Relaxed surfaces of NbNi4 (I4/m)

Miller indices refer to the conventional cell with roughly a = 5.8 Å, c = 3.6 Å. A slab's termination, or an adsorbate's site, needn't be the most stable one. Unless it was free, the lattice is the bulk crystal's, which may come from another functional.

A (121) slab (4 Nb and 16 Ni atoms), relaxed in RPBE:
20
Lattice="4.5205 0 0 2.1739 6.4741 0 0 0 21.2088" pbc="T T F"
Ni 1.497 2.691 7.408
Ni 3.727 3.974 7.437
Ni 1.573 0.037 7.542
Nb 3.81 1.378 7.507
Ni 6.01 5.222 7.461
Ni 0.786 1.323 9.533
Ni 3.011 2.601 9.548
Nb 5.233 3.933 9.512
Ni 2.968 5.234 9.529
Ni 3.025 0.079 9.583
Ni 2.221 3.846 11.626
Ni 2.234 1.324 11.661
Ni 4.459 2.602 11.676
Ni 4.451 5.166 11.68
Nb 2.186 6.466 11.697
Nb 1.435 2.547 13.702
Ni 3.672 3.888 13.667
Ni 5.93 5.177 13.748
Ni 3.748 1.234 13.8
Ni 3.692 6.425 13.772

A (121) slab with H added as an adsorbate (1 H, 8 Nb and 32 Ni atoms), relaxed in RPBE with the first 20 atoms held:
41
Lattice="-2.3466 6.4741 0 -9.041 0 0 0 0 21.2088" pbc="T T F"
Ni -7.544 2.691 6.158
Ni -3.024 2.691 6.158
Ni -9.835 3.974 6.187
Ni -5.314 3.974 6.187
Ni -7.552 5.222 6.211
Ni -3.031 5.222 6.211
Ni -7.468 0.037 6.292
Ni -2.947 0.037 6.292
Nb -5.231 1.378 6.257
Nb -0.71 1.378 6.257
Ni -6.016 0.079 8.333
Ni -1.496 0.079 8.333
Ni -8.255 1.323 8.283
Ni -3.734 1.323 8.283
Ni -6.03 2.601 8.298
Ni -1.51 2.601 8.298
Nb -8.329 3.933 8.262
Nb -3.808 3.933 8.262
Ni -10.594 5.234 8.279
Ni -6.073 5.234 8.279
Ni -6.796 1.321 10.419
Ni -2.278 1.321 10.401
Ni -9.1 2.602 10.422
Ni -4.571 2.605 10.409
Ni -6.81 3.843 10.388
Ni -2.291 3.844 10.367
Ni -9.11 5.165 10.423
Ni -4.594 5.157 10.44
Nb -11.374 6.465 10.448
Nb -6.847 6.468 10.446
Nb -3.074 2.544 12.446
Nb -7.625 2.555 12.448
Ni -9.89 3.888 12.414
Ni -5.362 3.879 12.464
Ni -7.641 5.198 12.476
Ni -3.095 5.188 12.489
Ni -9.863 6.425 12.51
Ni -5.336 6.425 12.504
Ni -0.767 1.235 12.558
Ni -5.31 1.259 12.595
H -4.917 2.661 13.531

A (121) slab with H added as an adsorbate (1 H, 8 Nb and 32 Ni atoms), relaxed in RPBE with the first 20 atoms held:
41
Lattice="-2.3466 6.4741 0 -9.041 0 0 0 0 21.2088" pbc="T T F"
Ni -7.544 2.691 6.158
Ni -3.024 2.691 6.158
Ni -9.835 3.974 6.187
Ni -5.314 3.974 6.187
Ni -7.552 5.222 6.211
Ni -3.031 5.222 6.211
Ni -7.468 0.037 6.292
Ni -2.947 0.037 6.292
Nb -5.231 1.378 6.257
Nb -0.71 1.378 6.257
Ni -6.016 0.079 8.333
Ni -1.496 0.079 8.333
Ni -8.255 1.323 8.283
Ni -3.734 1.323 8.283
Ni -6.03 2.601 8.298
Ni -1.51 2.601 8.298
Nb -8.329 3.933 8.262
Nb -3.808 3.933 8.262
Ni -10.594 5.234 8.279
Ni -6.073 5.234 8.279
Ni -6.8 1.325 10.405
Ni -2.275 1.324 10.422
Ni -9.09 2.606 10.414
Ni -4.582 2.604 10.416
Ni -6.812 3.845 10.368
Ni -2.295 3.843 10.388
Ni -9.116 5.155 10.443
Ni -4.592 5.168 10.424
Nb -11.369 6.468 10.441
Nb -6.854 6.469 10.447
Nb -7.589 2.552 12.445
Ni -5.367 3.883 12.415
Nb -3.09 2.554 12.46
Ni -9.873 3.899 12.455
Ni -7.624 5.188 12.486
Ni -3.132 5.204 12.476
Ni -9.864 6.438 12.504
Ni -5.352 6.424 12.51
Ni -5.288 1.239 12.554
Ni -0.764 1.258 12.595
H -1.192 2.673 13.517

A (121) slab with H added as an adsorbate (1 H, 8 Nb and 32 Ni atoms), relaxed in RPBE with the first 20 atoms held:
41
Lattice="-2.3466 6.4741 0 -9.041 0 0 0 0 21.2088" pbc="T T F"
Ni -7.544 2.691 6.158
Ni -3.024 2.691 6.158
Ni -9.835 3.974 6.187
Ni -5.314 3.974 6.187
Ni -7.552 5.222 6.211
Ni -3.031 5.222 6.211
Ni -7.468 0.037 6.292
Ni -2.947 0.037 6.292
Nb -5.231 1.378 6.257
Nb -0.71 1.378 6.257
Ni -6.016 0.079 8.333
Ni -1.496 0.079 8.333
Ni -8.255 1.323 8.283
Ni -3.734 1.323 8.283
Ni -6.03 2.601 8.298
Ni -1.51 2.601 8.298
Nb -8.329 3.933 8.262
Nb -3.808 3.933 8.262
Ni -10.594 5.234 8.279
Ni -6.073 5.234 8.279
Ni -6.808 1.317 10.419
Ni -2.281 1.323 10.421
Ni -9.096 2.592 10.427
Ni -4.578 2.599 10.427
Ni -6.821 3.845 10.373
Ni -2.297 3.847 10.385
Ni -9.117 5.166 10.434
Ni -4.585 5.164 10.429
Nb -11.372 6.462 10.423
Nb -6.854 6.465 10.443
Nb -7.579 2.575 12.447
Ni -9.873 3.85 12.417
Ni -5.367 3.892 12.414
Ni -5.299 1.233 12.546
Nb -3.089 2.544 12.457
Ni -7.65 5.184 12.491
Ni -3.099 5.18 12.508
Ni -9.886 6.42 12.549
Ni -5.363 6.428 12.51
Ni -0.764 1.228 12.56
H -11.362 6.453 13.433

A (121) slab with S added as an adsorbate (8 Nb, 32 Ni and 1 S atoms), relaxed in RPBE with the first 20 atoms held:
41
Lattice="-2.3466 6.4741 0 -9.041 0 0 0 0 21.2088" pbc="T T F"
Ni -7.544 2.691 6.158
Ni -3.024 2.691 6.158
Ni -9.835 3.974 6.187
Ni -5.314 3.974 6.187
Ni -7.552 5.222 6.211
Ni -3.031 5.222 6.211
Ni -7.468 0.037 6.292
Ni -2.947 0.037 6.292
Nb -5.231 1.378 6.257
Nb -0.71 1.378 6.257
Ni -6.016 0.079 8.333
Ni -1.496 0.079 8.333
Ni -8.255 1.323 8.283
Ni -3.734 1.323 8.283
Ni -6.03 2.601 8.298
Ni -1.51 2.601 8.298
Nb -8.329 3.933 8.262
Nb -3.808 3.933 8.262
Ni -10.594 5.234 8.279
Ni -6.073 5.234 8.279
Nb -9.033 0.001 10.426
Ni -6.808 1.307 10.42
Ni -2.293 1.331 10.412
Ni -9.08 2.6 10.411
Ni -4.578 2.612 10.435
Ni -6.816 3.845 10.371
Ni -2.298 3.852 10.396
Ni -9.111 5.145 10.438
Ni -4.585 5.183 10.426
Nb -6.856 6.467 10.441
Nb -7.568 2.545 12.443
Ni -5.381 3.901 12.412
Ni -0.797 1.259 12.493
Nb -3.099 2.559 12.471
Ni -9.795 3.788 12.473
Ni -7.596 5.188 12.493
Ni -3.202 5.21 12.542
Ni -5.372 6.445 12.513
Ni -5.271 1.243 12.552
Ni -9.855 6.42 12.576
S -10.695 4.974 14.031

A (121) slab with S added as an adsorbate (8 Nb, 32 Ni and 1 S atoms), relaxed in RPBE with the first 20 atoms held:
41
Lattice="-2.3466 6.4741 0 -9.041 0 0 0 0 21.2088" pbc="T T F"
Ni -7.544 2.691 6.158
Ni -3.024 2.691 6.158
Ni -9.835 3.974 6.187
Ni -5.314 3.974 6.187
Ni -7.552 5.222 6.211
Ni -3.031 5.222 6.211
Ni -7.468 0.037 6.292
Ni -2.947 0.037 6.292
Nb -5.231 1.378 6.257
Nb -0.71 1.378 6.257
Ni -6.016 0.079 8.333
Ni -1.496 0.079 8.333
Ni -8.255 1.323 8.283
Ni -3.734 1.323 8.283
Ni -6.03 2.601 8.298
Ni -1.51 2.601 8.298
Nb -8.329 3.933 8.262
Nb -3.808 3.933 8.262
Ni -10.594 5.234 8.279
Ni -6.073 5.234 8.279
Nb -4.502 0.011 10.435
Ni -6.806 1.311 10.416
Ni -2.28 1.341 10.413
Ni -9.088 2.613 10.399
Ni -4.585 2.624 10.435
Ni -2.307 3.848 10.407
Ni -6.816 3.853 10.361
Ni -9.113 5.155 10.429
Ni -4.585 5.185 10.428
Nb -11.379 6.467 10.445
Nb -7.594 2.564 12.436
Ni -5.41 3.893 12.405
Ni -0.776 1.259 12.489
Ni -9.782 3.875 12.461
Ni -7.616 5.215 12.468
Ni -9.884 6.445 12.523
Ni -5.368 6.442 12.521
Ni -5.309 1.23 12.554
Nb -3.129 2.521 12.552
Ni -3.214 5.226 12.551
S -2.135 4.125 14.117

A (121) slab with S added as an adsorbate (8 Nb, 32 Ni and 1 S atoms), relaxed in RPBE with the first 20 atoms held:
41
Lattice="-2.3466 6.4741 0 -9.041 0 0 0 0 21.2088" pbc="T T F"
Ni -7.544 2.691 6.158
Ni -3.024 2.691 6.158
Ni -9.835 3.974 6.187
Ni -5.314 3.974 6.187
Ni -7.552 5.222 6.211
Ni -3.031 5.222 6.211
Ni -7.468 0.037 6.292
Ni -2.947 0.037 6.292
Nb -5.231 1.378 6.257
Nb -0.71 1.378 6.257
Ni -6.016 0.079 8.333
Ni -1.496 0.079 8.333
Ni -8.255 1.323 8.283
Ni -3.734 1.323 8.283
Ni -6.03 2.601 8.298
Ni -1.51 2.601 8.298
Nb -8.329 3.933 8.262
Nb -3.808 3.933 8.262
Ni -10.594 5.234 8.279
Ni -6.073 5.234 8.279
Nb -9.035 0.016 10.443
Ni -6.791 1.315 10.443
Ni -2.285 1.349 10.42
Ni -9.091 2.609 10.435
Ni -4.576 2.619 10.445
Ni -6.822 3.825 10.381
Ni -2.312 3.853 10.388
Ni -9.13 5.159 10.412
Ni -4.591 5.192 10.384
Nb -6.835 6.461 10.411
Ni -9.92 3.847 12.417
Ni -5.386 4.08 12.388
Ni -7.716 5.126 12.421
Ni -2.955 0.019 12.468
Nb -7.52 2.529 12.536
Nb -3.145 2.556 12.549
Ni -3.117 5.212 12.457
Ni -9.916 6.371 12.509
Ni -5.359 1.046 12.589
Ni -0.747 1.278 12.558
S -5.288 2.687 14.062
